Relaxed structures: Ir(001) on CaTiO3(100) (orthorhombic perovskite structure)

The metal film is strained to fit the substrate, and the learned potential PET-MAD placed it. DFT then relaxed the substrate's upper half and the film's two nearest planes, with the rest of the film rigid.

The interface (8 Ca, 24 Ir, 24 O and 8 Ti atoms), relaxed in r2SCAN+rVV10:
64
Lattice="0 5.3505 0 -7.6078 0 0 0 0 28.9676" pbc="T T F"
O -7.503 1.726 5.5
O -3.908 1.726 5.5
O -5.705 4.987 6.15
Ca -1.901 2.681 6.242
O -1.902 0.121 6.401
Ti -7.523 0.257 6.456
Ti -3.887 0.257 6.456
Ca -5.705 2.774 6.593
O -3.572 3.74 7.515
O -0.231 3.74 7.515
O -7.314 1.06 8.074
O -4.096 1.06 8.074
Ca -1.902 5.338 8.905
Ti -3.799 2.808 9.105
Ti -0.005 2.808 9.105
O -5.706 3.09 9.055
O -1.902 2.283 9.19
Ca -5.706 0.095 9.478
O -3.496 4.233 10.292
O -0.308 4.233 10.292
O -7.305 1.562 10.769
O -4.106 1.562 10.769
Ca -1.902 2.757 11.562
Ti -3.8 0.108 11.93
Ti -0.004 0.108 11.93
O -1.902 0.39 11.938
O -5.705 4.991 11.855
Ca -5.705 2.71 12.064
O -3.484 3.729 12.99
O -0.319 3.729 12.991
O -7.478 1.069 13.533
O -3.933 1.069 13.533
Ca -1.902 0.064 14.387
O -5.705 2.768 14.439
Ti -3.798 2.829 14.595
Ti -0.005 2.829 14.595
Ca -5.705 0.232 14.871
O -1.901 2.45 14.979
O -7.573 4.44 15.47
O -3.838 4.44 15.47
Ir -1.901 2.72 17.209
Ir -1.901 0.108 17.39
Ir -7.1 1.499 17.535
Ir -4.31 1.499 17.535
Ir -7.154 4.167 17.464
Ir -4.255 4.167 17.464
Ir -5.705 0.167 19.369
Ir -5.705 2.858 19.353
Ir -3.162 2.834 19.524
Ir -0.64 2.834 19.524
Ir -3.172 0.15 19.568
Ir -0.629 0.15 19.568
Ir -6.973 1.492 21.47
Ir -4.437 1.492 21.47
Ir -1.901 1.492 21.47
Ir -6.973 4.167 21.47
Ir -4.437 4.167 21.47
Ir -1.901 4.167 21.47
Ir -5.705 0.154 23.387
Ir -3.169 0.154 23.387
Ir -0.633 0.154 23.387
Ir -5.705 2.829 23.387
Ir -3.169 2.829 23.387
Ir -0.633 2.829 23.387

The strained film alone (24 Ir atoms), relaxed in r2SCAN+rVV10:
24
Lattice="0 5.3505 0 -7.6078 0 0 0 0 28.9676" pbc="T T F"
Ir -1.901 0.152 17.289
Ir -1.901 2.83 17.285
Ir -7.137 4.164 17.547
Ir -4.273 4.164 17.547
Ir -7.135 1.488 17.551
Ir -4.274 1.488 17.551
Ir -5.705 0.154 19.418
Ir -5.705 2.831 19.402
Ir -3.167 0.154 19.537
Ir -0.634 0.154 19.537
Ir -3.169 2.83 19.538
Ir -0.632 2.83 19.538
Ir -6.973 1.492 21.47
Ir -4.437 1.492 21.47
Ir -1.901 1.492 21.47
Ir -6.973 4.167 21.47
Ir -4.437 4.167 21.47
Ir -1.901 4.167 21.47
Ir -5.705 0.154 23.387
Ir -3.169 0.154 23.387
Ir -0.633 0.154 23.387
Ir -5.705 2.829 23.387
Ir -3.169 2.829 23.387
Ir -0.633 2.829 23.387

The substrate's slab alone (8 Ca, 24 O and 8 Ti atoms), relaxed in r2SCAN+rVV10:
40
Lattice="0 5.3505 0 -7.6078 0 0 0 0 28.9676" pbc="T T F"
O -7.503 1.726 5.5
O -3.908 1.726 5.5
O -5.705 4.987 6.15
Ca -1.901 2.681 6.242
O -1.902 0.121 6.401
Ti -7.523 0.257 6.456
Ti -3.887 0.257 6.456
Ca -5.705 2.774 6.593
O -3.572 3.74 7.515
O -0.231 3.74 7.515
O -7.314 1.06 8.074
O -4.096 1.06 8.074
Ca -1.902 5.338 8.905
Ti -3.799 2.808 9.105
Ti -0.005 2.808 9.105
O -5.706 3.09 9.055
O -1.902 2.283 9.19
Ca -5.706 0.095 9.478
O -3.496 4.233 10.292
O -0.308 4.233 10.292
O -7.3 1.567 10.773
O -4.112 1.567 10.773
Ca -1.902 2.765 11.549
O -5.706 4.949 11.839
Ti -7.601 0.129 11.94
Ti -3.81 0.129 11.941
O -1.902 0.414 11.991
Ca -5.706 2.659 12.143
O -3.5 3.726 12.961
O -0.305 3.726 12.961
O -7.364 1.044 13.541
O -4.048 1.044 13.541
Ca -1.902 0.078 14.456
O -5.706 2.844 14.6
Ti -3.715 2.913 14.572
Ti -0.09 2.913 14.571
Ca -5.706 5.28 14.804
O -1.902 2.288 14.881
O -3.685 4.371 15.546
O -0.12 4.371 15.546

The strained film alone (24 Ir atoms), relaxed in r2SCAN+rVV10:
24
Lattice="0 5.3505 0 -7.6078 0 0 0 0 28.9676" pbc="T T F"
Ir -6.763 2.346 17.587
Ir -4.227 2.346 17.587
Ir -1.691 2.346 17.587
Ir -6.763 5.021 17.587
Ir -4.227 5.021 17.587
Ir -1.691 5.021 17.587
Ir -5.495 1.008 19.507
Ir -2.959 1.008 19.507
Ir -0.423 1.008 19.507
Ir -5.495 3.684 19.507
Ir -2.959 3.684 19.507
Ir -0.423 3.684 19.507
Ir -6.763 2.346 21.508
Ir -4.227 2.346 21.508
Ir -1.691 2.346 21.508
Ir -6.763 5.021 21.508
Ir -4.227 5.021 21.508
Ir -1.691 5.021 21.508
Ir -5.495 1.008 23.425
Ir -2.959 1.008 23.425
Ir -0.423 1.008 23.425
Ir -5.495 3.683 23.425
Ir -2.959 3.683 23.425
Ir -0.423 3.683 23.425
